Relaxed crystal structures

Cu2ZnSiTe2S2 (C2), relaxed in r2SCAN+rVV10:
{"group": "C2", "cell": {"a": 12.349, "b": 5.577, "c": 5.55, "beta": 115.35}, "sites": [["Cu", "4c", 0.2494, 0, 0.307], ["Zn", "2a", 0, 0.4747, 0], ["Si", "2b", 0, 0.0404, 0.5], ["Te", "4c", 0.1338, 0.7687, 0.8717], ["S", "4c", 0.1194, 0.2459, 0.3825]]}

Cu2ZnSiTe2S2 (Fmm2), relaxed in r2SCAN+rVV10:
{"group": "Fmm2", "cell": {"a": 8.014, "b": 7.812, "c": 11.102}, "sites": [["Cu", "8b", 0.25, 0.25, 0.2945], ["Zn", "4a", 0, 0, 0.0042], ["Si", "4a", 0, 0, 0.5064], ["Te", "8d", 0.2569, 0, 0.1464], ["S", "8c", 0, 0.2701, 0.8929]]}
